Relaxed crystal structures

ReCoNi4 (P-6), relaxed in r2SCAN:
{"group": "P-6", "cell": {"a": 4.341, "c": 4.097}, "sites": [["Re", "1a", 0, 0, 0], ["Co", "1c", "1/3", "2/3", 0], ["Ni", "1e", "2/3", "1/3", 0], ["Ni", "3k", 0.3371, 0.0013, 0.5]]}

HfNi4Ir (F-43m), relaxed in r2SCAN:
{"group": "F-43m", "cell": {"a": 6.681}, "sites": [["Hf", "4a", 0, 0, 0], ["Ni", "16e", 0.6235, 0.6235, 0.6235], ["Ir", "4c", 0.25, 0.25, 0.25]]}
